Relaxed structures: Cmcm CrB(111) on Pm-3m ThTe(110)

5 cells of CrB(111) on 4 of ThTe(110), with [3-1-2] along [1-11]; the film is strained by +4.9% and −3.1% in the plane and −0.4% along its normal. The learned potential PET-MAD placed the film on the substrate, for up to three pairs of terminations. DFT then relaxed up to 6 Å on each side of the interface, with the rest of the substrate held and the rest of the film rigid, and the same atoms of each slab alone.

The interface (60 B, 60 Cr, 20 Te and 20 Th atoms), relaxed in r2SCAN+rVV10:
160
Lattice="3.852 5.4475 0 -11.5559 5.4475 0 0 0 38.4" pbc="T T F"
Te -5.788 2.73 7.281
Te -1.936 2.73 7.281
Te 1.916 2.73 7.281
Te -5.788 8.178 7.281
Th -0.014 0.008 7.619
Th -7.718 5.456 7.619
Th -3.866 5.456 7.619
Th -0.014 5.456 7.619
Th -3.857 2.727 10.098
Th -0.005 2.727 10.098
Th -7.709 8.175 10.098
Th -3.857 8.175 10.098
Te -9.636 5.449 10.155
Te -5.784 5.449 10.155
Te -1.932 5.449 10.155
Te 1.92 5.449 10.155
Th 0 0 12.834
Te -5.778 2.724 12.834
Te -1.926 2.724 12.834
Te 1.926 2.724 12.834
Th -7.704 5.447 12.834
Th -3.852 5.447 12.834
Th 0 5.447 12.834
Te -5.778 8.171 12.834
Th -3.838 2.742 15.532
Th 0.025 2.775 15.545
Te -9.626 5.429 15.547
Te -5.797 5.412 15.502
Te -1.92 5.457 15.509
Te 1.928 5.488 15.512
Th -3.87 8.12 15.535
Th -7.712 8.15 15.57
Te -1.881 2.736 18.14
Te -1.914 8.14 18.083
Te 1.91 2.816 18.188
Te -5.816 8.087 18.174
Th 0.03 0.049 18.305
Th -0.011 5.532 18.441
Th -7.666 5.338 18.47
Th -3.811 5.396 18.616
B -3.867 7.832 20.636
B -3.868 3.482 20.662
B -0.007 4.493 20.729
B -7.762 6.719 20.69
B 0.01 0.158 20.755
Cr -5.702 6.759 20.836
Cr -1.813 7.791 20.836
Cr -1.835 3.384 20.857
Cr 2.043 4.442 20.879
Cr -9.515 5.566 21.004
B -1.342 1.158 21.128
B -5.189 4.494 21.14
B -1.346 5.544 21.095
B -9.034 7.704 21.236
B -5.163 8.833 21.193
Cr 0.417 2.344 21.273
Cr -7.303 4.598 21.271
Cr -3.451 5.689 21.288
Cr 0.402 6.737 21.256
Cr -7.276 8.928 21.278
B -2.088 4.615 22.549
B -5.935 3.524 22.554
B 1.752 5.697 22.563
B -9.796 6.794 22.629
B -5.932 7.867 22.587
Cr -0.045 0.144 22.824
Cr -3.872 3.443 22.768
Cr -0.029 4.507 22.79
Cr -7.716 6.696 22.813
Cr -3.869 7.784 22.783
Cr -1.584 2.365 23.125
Cr 2.27 3.459 23.145
Cr -5.441 5.638 23.149
Cr -1.586 6.727 23.13
Cr -9.294 4.542 23.162
B 0.485 2.3 23.33
B -7.207 4.469 23.318
B -3.355 5.564 23.322
B 0.489 6.656 23.306
B -7.207 8.827 23.332
B -0.292 1.317 24.58
B -4.14 4.578 24.568
B -0.29 5.676 24.567
B -7.992 7.85 24.579
B -4.136 8.936 24.573
Cr -5.909 3.418 24.718
Cr -2.058 4.511 24.716
Cr 1.787 5.605 24.721
Cr -9.765 6.693 24.741
Cr -5.91 7.778 24.73
Cr -3.64 2.353 25.135
Cr 0.212 3.442 25.135
Cr -7.492 5.621 25.135
Cr -3.64 6.711 25.135
Cr -7.492 9.979 25.135
B -1.558 2.276 25.299
B 2.293 3.365 25.299
B -9.262 4.455 25.299
B -5.41 5.545 25.299
B -1.559 6.634 25.299
B -2.344 1.292 26.54
B 1.508 2.381 26.54
B -6.196 4.56 26.54
B -2.344 5.65 26.54
B -6.196 8.918 26.54
Cr -0.263 1.214 26.706
Cr -4.115 4.483 26.706
Cr -0.264 5.572 26.706
Cr -7.968 7.751 26.706
Cr -4.115 8.841 26.706
Cr -1.843 3.424 27.092
Cr 2.009 4.514 27.092
Cr -9.546 5.604 27.092
Cr -5.695 6.693 27.092
Cr -1.843 7.782 27.092
B -3.614 2.257 27.258
B 0.237 3.347 27.258
B -7.466 5.526 27.258
B -3.615 6.615 27.258
B -7.466 9.884 27.258
B -0.546 2.374 28.507
B -8.25 4.553 28.507
B -4.398 5.642 28.507
B -0.546 6.732 28.507
B -8.25 8.911 28.507
Cr -2.32 1.189 28.703
Cr 1.532 2.279 28.703
Cr -6.172 4.458 28.703
Cr -2.32 5.547 28.703
Cr -6.172 8.816 28.703
Cr -0.036 0.145 29.016
Cr -3.888 3.414 29.016
Cr -0.036 4.503 29.016
Cr -7.74 6.682 29.016
Cr -3.888 7.772 29.016
B -1.824 3.301 29.229
B 2.028 4.391 29.229
B -9.528 5.48 29.229
B -5.676 6.57 29.229
B -1.824 7.659 29.229
Cr -0.477 2.267 30.581
Cr -8.181 4.446 30.581
Cr -4.329 5.535 30.581
Cr -0.477 6.625 30.581
Cr -8.181 8.804 30.581
B -2.586 2.426 30.708
B 1.266 3.516 30.708
B -6.438 5.695 30.708
B -2.586 6.784 30.708
B -6.438 10.053 30.708
Cr -5.929 3.455 30.836
Cr -2.077 4.545 30.836
Cr 1.775 5.634 30.836
Cr -9.781 6.724 30.836
Cr -5.929 7.813 30.836
B -0.045 0.171 31.164
B -3.897 3.44 31.164
B -0.045 4.529 31.164
B -7.749 6.708 31.164
B -3.897 7.798 31.164

The strained slab of Cmcm CrB(111) alone (60 B and 60 Cr atoms), relaxed in r2SCAN+rVV10:
120
Lattice="3.852 5.4475 0 -11.5559 5.4475 0 0 0 24" pbc="T T F"
B -0.01 0.123 6.732
B -3.862 3.392 6.732
B -0.01 4.481 6.732
B -7.713 6.66 6.732
B -3.862 7.75 6.732
Cr -1.821 3.35 7.083
Cr 2.031 4.439 7.083
Cr -9.525 5.529 7.083
Cr -5.673 6.618 7.083
Cr -1.821 7.708 7.083
B -1.326 1.132 7.165
B -5.178 4.4 7.165
B -1.326 5.49 7.165
B -9.03 7.669 7.165
B -5.178 8.758 7.165
Cr 0.419 2.36 7.33
Cr -7.285 4.539 7.33
Cr -3.433 5.628 7.33
Cr 0.419 6.718 7.33
Cr -7.285 8.897 7.33
B -5.942 3.524 8.665
B -2.09 4.613 8.665
B 1.762 5.703 8.665
B -9.794 6.792 8.665
B -5.942 7.882 8.665
Cr -0.028 0.137 8.906
Cr -3.88 3.406 8.906
Cr -0.028 4.495 8.906
Cr -7.732 6.674 8.906
Cr -3.88 7.764 8.906
Cr -1.58 2.368 9.194
Cr 2.272 3.457 9.194
Cr -9.284 4.547 9.194
Cr -5.432 5.636 9.194
Cr -1.58 6.726 9.194
B 0.492 2.284 9.403
B -7.212 4.463 9.403
B -3.36 5.553 9.403
B 0.492 6.642 9.403
B -7.212 8.822 9.403
B -0.288 1.304 10.657
B -4.14 4.572 10.657
B -0.288 5.662 10.657
B -7.992 7.841 10.657
B -4.14 8.93 10.657
Cr -5.912 3.421 10.812
Cr -2.06 4.511 10.812
Cr 1.792 5.6 10.812
Cr -9.764 6.69 10.812
Cr -5.912 7.779 10.812
Cr -3.642 2.345 11.218
Cr 0.21 3.435 11.218
Cr -7.494 5.614 11.218
Cr -3.642 6.703 11.218
Cr -7.494 9.972 11.218
B -1.561 2.268 11.383
B 2.291 3.358 11.383
B -9.265 4.447 11.383
B -5.413 5.537 11.383
B -1.561 6.626 11.383
B -2.347 1.284 12.624
B 1.505 2.374 12.624
B -6.199 4.553 12.624
B -2.347 5.642 12.624
B -6.199 8.911 12.624
Cr -0.266 1.207 12.79
Cr -4.118 4.475 12.79
Cr -0.266 5.565 12.79
Cr -7.97 7.744 12.79
Cr -4.118 8.833 12.79
Cr -1.845 3.417 13.175
Cr 2.007 4.506 13.175
Cr -9.549 5.596 13.175
Cr -5.697 6.685 13.175
Cr -1.845 7.775 13.175
B -3.617 2.25 13.341
B 0.235 3.34 13.341
B -7.469 5.518 13.341
B -3.617 6.608 13.341
B -7.469 9.877 13.341
B -0.549 2.366 14.59
B -8.253 4.545 14.59
B -4.401 5.635 14.59
B -0.549 6.724 14.59
B -8.253 8.903 14.59
Cr -2.323 1.182 14.786
Cr 1.529 2.271 14.786
Cr -6.175 4.45 14.786
Cr -2.323 5.54 14.786
Cr -6.175 8.808 14.786
Cr -0.038 0.138 15.099
Cr -3.89 3.406 15.099
Cr -0.038 4.496 15.099
Cr -7.742 6.675 15.099
Cr -3.89 7.764 15.099
B -1.827 3.294 15.312
B 2.025 4.383 15.312
B -9.531 5.473 15.312
B -5.679 6.562 15.312
B -1.827 7.652 15.312
Cr -0.48 2.259 16.664
Cr -8.184 4.438 16.664
Cr -4.332 5.528 16.664
Cr -0.48 6.617 16.664
Cr -8.184 8.796 16.664
B -2.589 2.419 16.791
B 1.263 3.508 16.791
B -6.441 5.687 16.791
B -2.589 6.777 16.791
B -6.441 10.045 16.791
Cr -5.931 3.448 16.92
Cr -2.079 4.537 16.92
Cr 1.773 5.627 16.92
Cr -9.783 6.716 16.92
Cr -5.931 7.806 16.92
B -0.048 0.164 17.248
B -3.9 3.432 17.248
B -0.048 4.522 17.248
B -7.752 6.701 17.248
B -3.9 7.79 17.248
